Relaxed structures from a DFT study of an N vacancy near the interface of Si3N4 on the polar faces of GaN

They can include metastable forms and reference structures, such as a clean host or a free molecule. Learned potentials proposed many of the starting structures, and made any amorphous part.

A reaction's end (Ga75H22N145Si50, charge +2), relaxed in r2SCAN:
292
Lattice="11.4786 0 0 -0.4415 11.4701 0 -0.2932 -0.2245 23.9293" pbc="T T T"
H 7.241 10.294 0.032
N 10.157 1.231 0.449
N 0.03 6.629 0.551
N 9.182 4.404 0.693
N 6.991 1.966 0.809
N 3.837 2.713 0.843
N 0.76 3.566 0.842
N 6.129 4.981 0.77
N 2.164 8.857 0.837
N 10.535 9.634 0.791
N 4.301 11.091 0.785
N 1.683 0.432 0.851
N 3.054 5.777 0.879
N 8.302 7.354 0.938
N 5.264 8.079 0.903
N 7.415 10.402 1.021
Ga 8.738 2.499 1.246
Ga 10.132 7.838 1.349
Ga 9.229 10.973 1.314
Ga 6.526 0.272 1.445
Ga 0.399 1.68 1.356
Ga 5.688 3.172 1.406
Ga 10.949 4.875 1.419
Ga 4.751 6.262 1.412
Ga 1.78 7.03 1.365
Ga 0.838 10.182 1.383
Ga 3.371 0.901 1.452
Ga 2.58 4.083 1.463
Ga 7.843 5.559 1.462
Ga 3.914 9.338 1.491
Ga 6.997 8.613 1.566
N 0.352 1.742 3.341
N 8.794 2.505 3.276
N 10.964 4.834 3.347
N 10.1 7.847 3.324
N 9.217 10.937 3.305
N 6.53 0.196 3.407
N 3.471 0.947 3.408
N 5.65 3.261 3.374
N 2.566 4.002 3.412
N 7.872 5.55 3.393
N 4.811 6.318 3.392
N 1.687 7.091 3.36
N 3.905 9.364 3.417
N 0.809 10.123 3.367
N 7 8.612 3.479
Ga 7.01 1.996 3.948
Ga 1.678 0.452 3.976
Ga 10.089 1.238 3.984
Ga 3.896 2.733 4.019
Ga 0.799 3.509 3.99
Ga 9.209 4.265 3.975
Ga 6.095 5.028 4.012
Ga 3.019 5.806 3.971
Ga -0.055 6.602 4.013
Ga 8.348 7.334 4.015
Ga 2.117 8.863 4.015
Ga 10.527 9.648 3.97
Ga 7.453 10.431 3.999
Ga 4.34 11.158 4.049
Ga 5.222 8.084 4.052
N 7.004 1.987 5.933
N 9.212 4.274 5.943
N 3.015 5.805 5.949
N 10.524 9.646 5.949
N 1.682 0.458 5.961
N 10.09 1.224 5.96
N 3.896 2.743 5.978
N 0.803 3.512 5.957
N 6.107 5.031 5.969
N -0.073 6.585 5.979
N 8.336 7.344 5.986
N 5.219 8.097 6.001
N 2.124 8.877 5.974
N 7.45 10.416 5.968
N 4.339 11.161 6.002
Ga 7.875 5.538 6.536
Ga 6.988 8.635 6.55
Ga 6.552 0.213 6.587
Ga 3.44 0.966 6.609
Ga 0.377 1.732 6.612
Ga 8.759 2.488 6.575
Ga 5.665 3.237 6.577
Ga 2.572 4.022 6.586
Ga 10.979 4.786 6.584
Ga 4.773 6.298 6.584
Ga 1.712 7.088 6.583
Ga 10.105 7.881 6.585
Ga 3.885 9.377 6.601
Ga 0.808 10.156 6.609
Ga 9.213 10.917 6.598
N 8.755 2.5 8.541
N 5.662 3.232 8.54
N 7.868 5.557 8.517
N 4.78 6.288 8.545
N 1.71 7.093 8.538
N 6.986 8.629 8.546
N 6.546 0.193 8.564
N 3.443 0.966 8.574
N 0.386 1.729 8.598
N 2.572 4.018 8.555
N 10.989 4.795 8.552
N 10.087 7.905 8.603
N 3.886 9.36 8.551
N 0.81 10.149 8.595
N 9.211 10.914 8.572
Ga 8.31 7.344 8.953
Ga 9.211 4.291 9.113
Ga 6.101 5.007 9.134
Ga -0.049 6.595 9.126
Ga 5.206 8.079 9.121
Ga 10.087 1.233 9.187
Ga 6.989 1.98 9.175
Ga 3.89 2.748 9.204
Ga 0.834 3.511 9.233
Ga 3.003 5.795 9.183
Ga 2.129 8.864 9.213
Ga 7.447 10.414 9.172
Ga 4.314 11.145 9.166
Ga 1.707 0.449 9.271
Ga 10.543 9.705 9.273
N 9.195 4.369 11.047
H 8.143 7.289 10.988
N 10.064 1.248 11.132
N 6.121 4.979 11.094
N 3.006 5.792 11.136
N -0.051 6.64 11.057
N 5.238 8.036 11.066
N 4.284 11.093 11.109
N 6.998 1.962 11.152
N 3.892 2.761 11.164
N 0.822 3.535 11.237
N 2.144 8.834 11.181
N 7.456 10.376 11.154
N 1.727 0.447 11.261
N 10.565 9.793 11.32
Ga 6.472 0.169 11.717
Ga 8.777 2.558 11.695
Ga 10.968 4.866 11.664
Ga 4.781 6.242 11.712
Ga 6.88 8.68 11.746
Ga 5.651 3.192 11.786
Ga 7.809 5.482 11.763
Ga 1.724 7.043 11.826
Ga 3.922 9.296 11.756
Ga 3.499 0.976 11.863
Ga 0.353 1.72 11.857
Ga 2.599 4.043 11.933
Ga 10.417 8.014 11.855
Ga 9.127 11.033 11.915
Ga 1.001 10.159 12.037
H 3.772 1.113 13.441
H 0.205 1.509 13.389
N 6.118 -0.019 13.544
N 8.955 2.958 13.539
N 10.816 5.197 13.588
N 8.121 5.787 13.596
N 5.031 6.08 13.593
N 10.017 7.814 13.64
N 6.997 8.244 13.554
N 1.407 7.135 13.734
N 4.072 8.673 13.733
N 2.947 4.277 13.798
N 9.042 -0.011 13.931
N 5.579 3.123 13.856
H 0.001 4.519 14.014
N 1.581 9.821 13.957
H 6.549 3.366 14.089
Si 9.182 4.568 14.084
H 4.285 9.604 14.129
Si 8.415 7.425 14.152
Si 5.489 7.585 14.201
Si -0.187 6.806 14.302
Si 4.553 4.631 14.363
H 0.452 2.646 14.465
Si 2.396 8.34 14.493
H 9.343 10.975 14.497
Si 5.593 1.313 14.58
Si 6.972 11.18 14.628
Si 8.843 1.723 14.714
N 0.549 3.401 15.146
N 7.263 1.376 15.266
Si 2.177 3.898 15.275
Si 0.899 10.599 15.258
N 1.522 0.805 15.5
N 9.207 4.332 15.743
N 10.673 10.638 15.671
N 3.376 2.73 15.838
N 8.475 7.852 15.843
N 4.66 0.445 15.896
N 10.101 1.834 15.903
N 5.706 7.644 15.896
N 6.6 10.163 15.917
N -0.383 6.779 16.023
N 4.715 4.824 16.084
Si 10.618 3.455 16.183
N 2.814 8.034 16.162
Si -0.101 0.798 16.289
Si 3.022 1.171 16.281
H 9.038 5.108 16.373
N 1.955 5.252 16.394
Si 7.047 8.583 16.453
Si 9.807 7.578 16.911
Si 4.383 7.917 16.904
N 1.292 10.013 16.887
Si 5.278 10.856 16.926
Si 4.543 3.332 16.986
H 6.437 2.06 17.076
Si 3.451 5.386 17.206
Si 0.508 5.738 17.173
Si -0.362 10.189 17.3
N 4.254 9.566 17.522
N 11.076 4.203 17.618
Si 2.515 9.161 17.612
N 5.697 2.349 17.719
H 6.816 6.032 17.84
N 2.593 1.346 17.923
N 10.301 8.909 17.938
N -0.142 0.308 18
N 9.397 6.422 18.087
N 4.073 6.69 18.098
N 6.854 0.11 18.17
N 3.495 3.991 18.192
N 7.092 8.758 18.155
H 2.06 0.601 18.346
N 0.607 6.743 18.591
H 8.723 2.133 18.705
Si 7.927 5.978 18.803
Si 2.676 2.721 18.942
Si 7.375 10.354 18.888
N 9.65 2.196 19.116
Si 10.063 3.875 19.066
Si 5.908 1.265 19.16
N 8.36 4.415 19.343
N 2.111 8.843 19.336
Si 10.366 0.676 19.426
Si 10.569 6.502 19.38
N 8.983 10.664 19.501
Si 6.506 8.115 19.729
Si 10.111 9.288 19.651
Si 4.283 6.266 19.833
N 4.979 -0.081 19.952
N 1.305 3.02 19.969
Si 1.609 7.262 19.951
N 3.829 2.284 20.11
N 10.935 4.969 20.079
N 5.431 4.891 20.167
N 2.57 5.853 20.27
N 7.502 6.85 20.252
N 9.898 7.762 20.319
N 4.896 7.915 20.273
N 6.644 9.745 20.322
N 6.409 2.462 20.373
Si 7.12 4.027 20.446
N 2.145 0.314 20.506
Si 1.132 4.645 20.621
N -0.025 9.882 20.594
Si 1.721 10.059 20.587
Si 3.779 0.728 20.8
Si 4.901 3.357 20.761
Si 4.782 9.726 20.811
N 10.991 0.928 21.138
Si 1.132 1.589 21.06
H -0.386 10.692 21.116
Si 8.696 7.364 21.479
H 0.166 8.227 21.525
N 0.706 7.362 21.564
N 3.138 9.87 21.68
Si 7.262 10.087 21.924
N 8.364 0.279 22.147
N 7.364 4.297 22.182
N 0.778 4.825 22.329
N 8.208 8.739 22.329
N 4.517 3.631 22.416
N 9.55 6.021 22.369
N 5.531 10.138 22.41
H 7.559 0.824 22.479
N 4.079 0.933 22.476
Si 9.802 1.254 22.501
N 1.675 2.294 22.543
N 10.121 3.029 22.525
H 5.492 6.118 22.569
Si -0.161 6.233 22.654
Si 8.97 4.391 22.843
Si 5.785 4.72 22.947
Si 3.428 2.4 23.049
Si 0.38 3.347 23.047
Si 4.052 10.821 22.963
H 1.929 8.631 23.743
H 10.168 9.391 23.698
H 5.013 7.911 23.812
H 7.953 7.286 23.856

A reaction's end (Ga75H22N145Si50, charge +2), relaxed in r2SCAN:
292
Lattice="11.4786 0 0 -0.4415 11.4701 0 -0.2932 -0.2245 23.9293" pbc="T T T"
H 7.245 10.29 0.031
N 10.157 1.23 0.448
N 0.03 6.628 0.55
N 9.181 4.403 0.693
N 1.683 0.43 0.848
N 6.991 1.964 0.808
N 3.837 2.713 0.843
N 0.759 3.566 0.841
N 6.128 4.979 0.771
N 2.164 8.855 0.838
N 10.536 9.632 0.79
N 4.3 11.09 0.787
N 3.054 5.776 0.877
N 8.302 7.352 0.937
N 5.263 8.077 0.902
N 7.416 10.4 1.02
Ga 8.737 2.497 1.249
Ga 9.23 10.97 1.318
Ga 6.527 0.269 1.447
Ga 0.4 1.678 1.357
Ga 5.688 3.17 1.408
Ga 10.948 4.874 1.423
Ga 4.751 6.261 1.416
Ga 1.78 7.029 1.367
Ga 10.132 7.837 1.35
Ga 0.838 10.18 1.386
Ga 3.37 0.899 1.454
Ga 2.58 4.083 1.464
Ga 7.843 5.557 1.464
Ga 3.914 9.336 1.493
Ga 6.997 8.611 1.564
N 0.353 1.738 3.339
N 8.795 2.502 3.275
N 10.964 4.831 3.35
N 10.101 7.843 3.321
N 9.217 10.931 3.307
N 6.531 0.19 3.406
N 3.471 0.943 3.407
N 5.651 3.257 3.374
N 2.566 3.998 3.41
N 7.872 5.545 3.391
N 4.812 6.314 3.394
N 1.685 7.087 3.36
N 3.906 9.36 3.417
N 0.809 10.118 3.368
N 7 8.607 3.474
Ga 7.011 1.99 3.947
Ga 1.678 0.447 3.977
Ga 10.089 1.233 3.984
Ga 3.896 2.729 4.018
Ga 0.799 3.505 3.991
Ga 9.208 4.263 3.98
Ga 6.098 5.024 4.017
Ga 3.018 5.803 3.972
Ga -0.058 6.601 4.019
Ga 8.348 7.33 4.015
Ga 2.118 8.859 4.016
Ga 10.527 9.64 3.976
Ga 7.453 10.422 4.004
Ga 4.341 11.153 4.05
Ga 5.226 8.081 4.055
N 7.006 1.977 5.929
N 9.211 4.271 5.947
N 3.012 5.8 5.947
N 1.683 0.451 5.96
N 10.091 1.218 5.957
N 3.895 2.735 5.975
N 0.805 3.505 5.956
N 6.111 5.025 5.972
N -0.077 6.584 5.983
N 8.337 7.336 5.973
N 5.226 8.092 6.001
N 2.127 8.871 5.974
N 10.523 9.634 5.955
N 7.451 10.402 5.97
N 4.34 11.154 6.002
Ga 6.556 0.2 6.586
Ga 3.441 0.959 6.608
Ga 0.378 1.725 6.61
Ga 8.759 2.482 6.57
Ga 5.667 3.226 6.569
Ga 2.574 4.017 6.585
Ga 10.981 4.783 6.579
Ga 7.878 5.547 6.552
Ga 4.772 6.294 6.578
Ga 1.71 7.083 6.584
Ga 10.087 7.871 6.608
Ga 7.001 8.615 6.571
Ga 3.89 9.368 6.601
Ga 0.809 10.147 6.608
Ga 9.213 10.909 6.596
N 8.756 2.487 8.536
N 5.659 3.21 8.529
N 10.998 4.788 8.547
N 7.868 5.553 8.526
N 4.772 6.283 8.534
N 1.709 7.088 8.54
N 6.549 0.18 8.561
N 3.444 0.956 8.575
N 0.389 1.72 8.596
N 2.579 4.012 8.555
N 10.072 7.894 8.615
N 6.996 8.609 8.551
N 3.889 9.35 8.552
N 0.815 10.142 8.594
N 9.212 10.909 8.568
Ga 9.219 4.278 9.091
Ga 6.084 4.989 9.101
Ga -0.053 6.595 9.121
Ga 8.302 7.333 9.141
Ga 5.214 8.069 9.121
Ga 10.089 1.225 9.182
Ga 6.99 1.964 9.171
Ga 3.891 2.737 9.203
Ga 0.841 3.501 9.223
Ga 3.003 5.792 9.184
Ga 2.133 8.858 9.214
Ga 7.448 10.396 9.171
Ga 4.318 11.135 9.162
Ga 1.71 0.44 9.272
Ga 10.545 9.698 9.259
N 9.2 4.376 11.033
N 10.061 1.255 11.129
N 6.104 4.959 11.064
N 3.005 5.792 11.142
N -0.053 6.643 11.06
N 5.256 8.021 11.068
N 4.288 11.084 11.106
N 7 1.938 11.15
N 3.9 2.754 11.167
N 0.835 3.524 11.232
N 2.159 8.832 11.183
N 7.459 10.339 11.151
N 1.734 0.442 11.27
N 10.575 9.802 11.31
Ga 7.812 5.665 11.458
Ga 10.988 4.855 11.626
Ga 7.011 8.532 11.65
Ga 6.486 0.124 11.712
Ga 8.764 2.571 11.671
Ga 4.79 6.233 11.703
Ga 3.951 9.281 11.746
Ga 5.669 3.187 11.775
Ga 1.718 7.051 11.822
Ga 10.321 8.009 11.772
Ga 3.512 0.967 11.855
Ga 0.353 1.712 11.853
Ga 2.611 4.041 11.928
Ga 9.12 11.028 11.885
Ga 0.998 10.143 12.031
H 9.169 6.187 12.963
H 3.828 1.128 13.447
H 0.195 1.52 13.387
N 8.31 5.87 13.433
N 6.103 -0.043 13.539
N 8.942 2.942 13.53
N 10.837 5.199 13.577
N 5.106 6.068 13.591
N 10.038 7.85 13.625
N 7.006 8.279 13.554
N 1.423 7.137 13.738
N 4.079 8.665 13.733
N 5.578 3.122 13.848
N 2.956 4.299 13.797
N 9.03 -0.016 13.929
H 0.039 4.536 14.003
N 1.585 9.823 13.961
H 6.551 3.338 14.088
Si 9.225 4.519 14.064
H 4.3 9.602 14.113
Si 5.503 7.597 14.194
Si 8.436 7.584 14.191
Si -0.166 6.831 14.299
Si 4.568 4.634 14.358
H 0.453 2.651 14.462
Si 2.405 8.348 14.492
H 9.334 10.969 14.489
Si 5.559 1.297 14.551
Si 6.956 11.174 14.62
Si 8.828 1.701 14.706
N 0.546 3.411 15.14
N 7.243 1.372 15.246
Si 2.179 3.908 15.27
Si 0.899 10.604 15.258
N 1.512 0.812 15.496
N 9.188 4.352 15.725
N 10.672 10.637 15.678
N 3.369 2.733 15.833
N 4.645 0.442 15.893
N 10.09 1.842 15.893
N 5.712 7.649 15.896
N 8.485 7.901 15.868
N 6.591 10.172 15.925
N -0.386 6.793 16.019
N 4.716 4.826 16.081
Si 10.608 3.459 16.176
N 2.815 8.04 16.164
Si -0.111 0.802 16.284
Si 3.013 1.175 16.278
H 9.064 5.149 16.339
N 1.953 5.257 16.394
Si 7.031 8.603 16.474
Si 9.824 7.599 16.93
Si 4.384 7.92 16.904
N 1.299 10.028 16.891
Si 5.269 10.867 16.929
Si 4.539 3.332 16.98
H 6.426 2.054 17.067
Si 3.453 5.389 17.206
Si 0.507 5.744 17.171
Si -0.352 10.203 17.309
N 4.256 9.568 17.527
N 11.059 4.214 17.606
Si 2.518 9.167 17.615
N 5.691 2.347 17.713
H 6.815 6.043 17.837
N 2.588 1.352 17.921
N -0.146 0.322 18
N 10.316 8.922 17.952
N 9.396 6.434 18.086
N 4.075 6.692 18.097
N 6.85 0.116 18.173
N 3.494 3.994 18.188
N 7.09 8.764 18.168
H 2.06 0.607 18.35
N 0.604 6.747 18.589
H 8.704 2.141 18.735
Si 7.924 5.988 18.803
Si 2.676 2.725 18.94
Si 7.371 10.364 18.896
N 9.645 2.203 19.113
Si 10.056 3.881 19.063
Si 5.901 1.272 19.16
N 8.356 4.424 19.339
N 2.106 8.847 19.337
Si 10.363 0.685 19.428
Si 10.568 6.506 19.384
N 8.982 10.672 19.504
Si 6.503 8.121 19.74
Si 10.11 9.297 19.663
Si 4.282 6.27 19.834
N 4.975 -0.079 19.952
N 1.306 3.023 19.967
Si 1.608 7.265 19.951
N 3.833 2.285 20.105
N 10.934 4.97 20.074
N 5.429 4.895 20.165
N 2.568 5.855 20.266
N 7.5 6.855 20.254
N 9.895 7.766 20.32
N 4.893 7.919 20.276
N 6.642 9.752 20.328
N 6.409 2.469 20.369
Si 7.117 4.035 20.445
N 2.143 0.317 20.504
Si 1.131 4.647 20.621
N -0.027 9.887 20.608
Si 1.719 10.063 20.592
Si 3.777 0.73 20.801
Si 4.9 3.36 20.76
Si 4.779 9.732 20.815
N 10.989 0.933 21.137
Si 1.13 1.593 21.06
H -0.385 10.701 21.126
Si 8.696 7.367 21.483
H 0.166 8.228 21.526
N 0.704 7.362 21.561
N 3.135 9.873 21.682
Si 7.259 10.093 21.93
N 8.362 0.284 22.149
N 7.362 4.301 22.18
N 0.776 4.826 22.326
N 8.206 8.744 22.327
N 4.515 3.632 22.415
N 9.549 6.022 22.367
N 5.527 10.142 22.413
H 7.559 0.828 22.488
N 4.077 0.936 22.475
Si 9.801 1.256 22.506
N 1.675 2.296 22.541
N 10.12 3.031 22.524
H 5.489 6.118 22.569
Si -0.161 6.233 22.656
Si 8.968 4.392 22.844
Si 5.783 4.721 22.949
Si 0.379 3.348 23.048
Si 4.049 10.824 22.967
Si 3.427 2.402 23.051
H 1.929 8.629 23.745
H 10.171 9.391 23.698
H 5.01 7.906 23.811
H 7.953 7.279 23.855

A reaction's end (Ga75H22N145Si50, charge +2), relaxed in HSE06:
292
Lattice="11.4786 0 0 -0.4415 11.4701 0 -0.2932 -0.2245 23.9293" pbc="T T T"
H 7.245 10.289 0.032
N 10.159 1.23 0.449
N 0.028 6.629 0.545
N 9.183 4.404 0.69
N 6.993 1.965 0.829
N 3.838 2.713 0.84
N 0.761 3.566 0.837
N 6.13 4.981 0.766
N 2.164 8.857 0.843
N 10.535 9.634 0.799
N 4.303 11.087 0.779
N 1.683 0.432 0.872
N 3.054 5.777 0.9
N 8.304 7.356 0.941
N 5.266 8.079 0.91
N 7.416 10.399 1.02
Ga 8.74 2.499 1.247
Ga 9.229 10.972 1.317
Ga 6.527 0.268 1.446
Ga 3.376 0.901 1.45
Ga 0.4 1.682 1.357
Ga 5.688 3.174 1.406
Ga 10.951 4.875 1.413
Ga 4.753 6.261 1.415
Ga 1.777 7.03 1.366
Ga 10.133 7.838 1.353
Ga 0.837 10.181 1.393
Ga 2.579 4.079 1.464
Ga 7.844 5.559 1.459
Ga 3.915 9.338 1.493
Ga 6.999 8.613 1.571
N 0.351 1.743 3.343
N 8.796 2.505 3.277
N 10.965 4.834 3.343
N 10.101 7.845 3.328
N 9.216 10.937 3.308
N 6.531 0.193 3.408
N 3.474 0.946 3.408
N 5.65 3.261 3.375
N 2.566 3.998 3.413
N 7.873 5.549 3.391
N 4.814 6.317 3.396
N 1.685 7.09 3.362
N 3.906 9.364 3.419
N 0.809 10.121 3.374
N 7.001 8.611 3.484
Ga 7.01 1.996 3.943
Ga 1.679 0.453 3.973
Ga 10.089 1.238 3.986
Ga 3.897 2.732 4.02
Ga 0.799 3.509 3.991
Ga 9.211 4.265 3.974
Ga 6.097 5.027 4.013
Ga 3.019 5.804 3.967
Ga -0.055 6.6 4.014
Ga 8.349 7.332 4.017
Ga 2.118 8.862 4.017
Ga 10.527 9.647 3.972
Ga 7.454 10.43 4.002
Ga 5.222 8.083 4.053
Ga 4.341 11.157 4.051
N 7.005 1.986 5.932
N 9.213 4.272 5.943
N 3.016 5.804 5.948
N 1.683 0.457 5.961
N 10.09 1.222 5.961
N 3.896 2.741 5.979
N 0.803 3.511 5.957
N 6.108 5.029 5.969
N -0.072 6.583 5.979
N 8.337 7.342 5.991
N 5.22 8.095 6.003
N 2.125 8.875 5.976
N 10.524 9.645 5.951
N 7.45 10.415 5.971
N 4.34 11.159 6.004
Ga 7.875 5.534 6.536
Ga 6.987 8.635 6.549
Ga 6.553 0.212 6.587
Ga 3.441 0.965 6.609
Ga 0.378 1.731 6.611
Ga 8.759 2.487 6.574
Ga 5.666 3.235 6.576
Ga 2.572 4.021 6.585
Ga 10.979 4.785 6.584
Ga 4.774 6.296 6.584
Ga 1.713 7.085 6.583
Ga 10.109 7.88 6.584
Ga 3.885 9.375 6.602
Ga 0.809 10.155 6.608
Ga 9.213 10.915 6.6
N 8.755 2.498 8.541
N 5.662 3.231 8.54
N 7.869 5.555 8.519
N 4.78 6.286 8.546
N 1.71 7.09 8.539
N 6.986 8.627 8.548
N 6.548 0.191 8.565
N 3.445 0.963 8.575
N 0.385 1.728 8.596
N 2.573 4.017 8.555
N 10.987 4.793 8.553
N 10.088 7.902 8.602
N 3.886 9.357 8.553
N 0.809 10.146 8.594
N 9.21 10.911 8.575
Ga 8.312 7.343 8.933
Ga 9.211 4.289 9.114
Ga 6.101 5.005 9.136
Ga -0.049 6.593 9.127
Ga 5.207 8.076 9.123
Ga 10.087 1.232 9.185
Ga 6.989 1.979 9.175
Ga 3.89 2.746 9.202
Ga 0.835 3.51 9.231
Ga 3.004 5.793 9.184
Ga 2.128 8.862 9.211
Ga 7.446 10.412 9.176
Ga 4.316 11.142 9.167
Ga 1.707 0.446 9.267
Ga 10.544 9.702 9.273
N 9.195 4.365 11.049
H 8.162 7.298 11.003
N 10.063 1.245 11.131
N 6.121 4.975 11.097
N 3.006 5.792 11.138
N -0.055 6.637 11.059
N 5.239 8.032 11.069
N 4.287 11.086 11.111
N 6.997 1.962 11.152
N 3.891 2.758 11.163
N 0.823 3.535 11.234
N 2.142 8.831 11.18
N 7.454 10.374 11.16
N 1.726 0.442 11.254
N 10.562 9.786 11.323
Ga 6.471 0.171 11.72
Ga 8.777 2.554 11.695
Ga 10.967 4.863 11.664
Ga 4.782 6.237 11.715
Ga 0.355 1.718 11.847
Ga 5.648 3.187 11.786
Ga 7.808 5.47 11.769
Ga 1.72 7.042 11.825
Ga 6.876 8.68 11.753
Ga 3.918 9.289 11.753
Ga 3.498 0.97 11.858
Ga 2.601 4.042 11.931
Ga 10.41 8.007 11.857
Ga 9.127 11.031 11.913
Ga 0.998 10.156 12.033
H 3.748 1.102 13.439
H 0.21 1.505 13.386
N 8.954 2.956 13.539
N 6.123 0.002 13.55
N 10.819 5.191 13.59
N 8.123 5.779 13.598
N 5.034 6.069 13.597
N 10.008 7.802 13.64
N 6.992 8.231 13.557
N 1.397 7.141 13.733
N 4.067 8.664 13.732
N 2.944 4.279 13.799
N 9.041 -0.004 13.936
N 5.575 3.116 13.864
H 0 4.517 14.02
N 1.578 9.82 13.957
H 6.543 3.364 14.093
Si 9.188 4.564 14.083
H 4.283 9.59 14.13
Si 8.409 7.414 14.156
Si 5.485 7.575 14.202
Si -0.194 6.803 14.301
Si 4.547 4.624 14.369
H 0.464 2.64 14.479
Si 2.39 8.341 14.492
H 9.341 10.985 14.503
Si 5.606 1.325 14.594
Si 6.973 11.191 14.634
Si 8.85 1.727 14.718
N 0.556 3.401 15.153
N 7.271 1.38 15.277
Si 2.179 3.906 15.281
Si 0.904 10.6 15.26
N 1.528 0.804 15.505
N 9.212 4.326 15.741
N 10.68 10.644 15.671
N 3.377 2.738 15.838
N 8.471 7.848 15.845
N 4.665 0.459 15.897
N 10.113 1.836 15.9
N 5.703 7.646 15.895
N 6.598 10.167 15.917
N -0.391 6.775 16.022
N 4.704 4.827 16.088
Si 10.623 3.456 16.183
N 2.813 8.036 16.162
Si -0.091 0.799 16.289
Si 3.027 1.178 16.282
H 9.04 5.097 16.372
N 1.949 5.254 16.401
Si 7.043 8.586 16.449
Si 9.805 7.576 16.911
Si 4.383 7.922 16.903
N 1.291 10.013 16.885
Si 5.279 10.862 16.926
Si 4.535 3.335 16.99
H 6.425 2.055 17.079
Si 3.444 5.39 17.21
Si 0.497 5.738 17.174
Si -0.361 10.191 17.298
N 4.25 9.57 17.512
N 11.071 4.209 17.618
Si 2.515 9.159 17.605
N 5.685 2.346 17.719
H 6.816 6.043 17.845
N 2.59 1.356 17.92
N 10.299 8.909 17.931
N -0.14 0.308 17.998
N 9.4 6.421 18.089
N 4.069 6.695 18.097
N 6.841 0.114 18.171
N 3.496 3.997 18.199
N 7.087 8.763 18.152
H 2.056 0.612 18.341
N 0.603 6.747 18.587
H 8.715 2.145 18.752
Si 7.93 5.984 18.806
Si 2.681 2.722 18.946
Si 7.369 10.36 18.882
N 9.661 2.204 19.113
Si 10.065 3.884 19.064
Si 5.892 1.273 19.16
N 8.362 4.421 19.347
N 2.113 8.843 19.329
Si 10.37 0.68 19.424
Si 10.57 6.508 19.383
N 8.981 10.67 19.491
Si 10.107 9.293 19.64
Si 6.505 8.119 19.725
Si 4.282 6.271 19.828
Si 1.606 7.263 19.941
N 4.98 -0.081 19.952
N 1.315 3.027 19.974
N 3.843 2.274 20.103
N 10.941 4.974 20.078
N 5.43 4.896 20.176
N 2.568 5.858 20.265
N 7.5 6.853 20.251
N 9.893 7.77 20.316
N 4.897 7.92 20.266
N 6.645 9.747 20.317
N 6.409 2.473 20.366
Si 7.115 4.04 20.445
N 2.143 0.317 20.499
Si 1.136 4.654 20.619
N -0.023 9.887 20.577
Si 1.722 10.061 20.574
Si 3.778 0.719 20.802
Si 4.904 3.355 20.76
Si 4.785 9.732 20.803
N 10.995 0.929 21.138
Si 1.135 1.595 21.057
H -0.381 10.697 21.097
N 0.695 7.358 21.545
Si 8.693 7.367 21.475
H 0.15 8.218 21.496
N 3.142 9.884 21.666
Si 7.264 10.086 21.919
N 8.373 0.273 22.15
N 7.363 4.299 22.18
N 0.777 4.826 22.326
N 8.2 8.736 22.327
N 4.518 3.625 22.414
N 9.547 6.021 22.363
N 5.532 10.14 22.401
H 7.566 0.824 22.459
N 4.075 0.932 22.475
Si 9.808 1.252 22.505
N 1.676 2.296 22.542
N 10.122 3.027 22.527
H 5.482 6.113 22.567
Si -0.167 6.23 22.644
Si 8.97 4.392 22.84
Si 5.785 4.717 22.941
Si 3.427 2.399 23.046
Si 0.379 3.348 23.043
Si 4.055 10.822 22.956
H 10.171 9.391 23.709
H 5.018 7.91 23.822
H 1.926 8.635 23.752
H 7.959 7.292 23.861
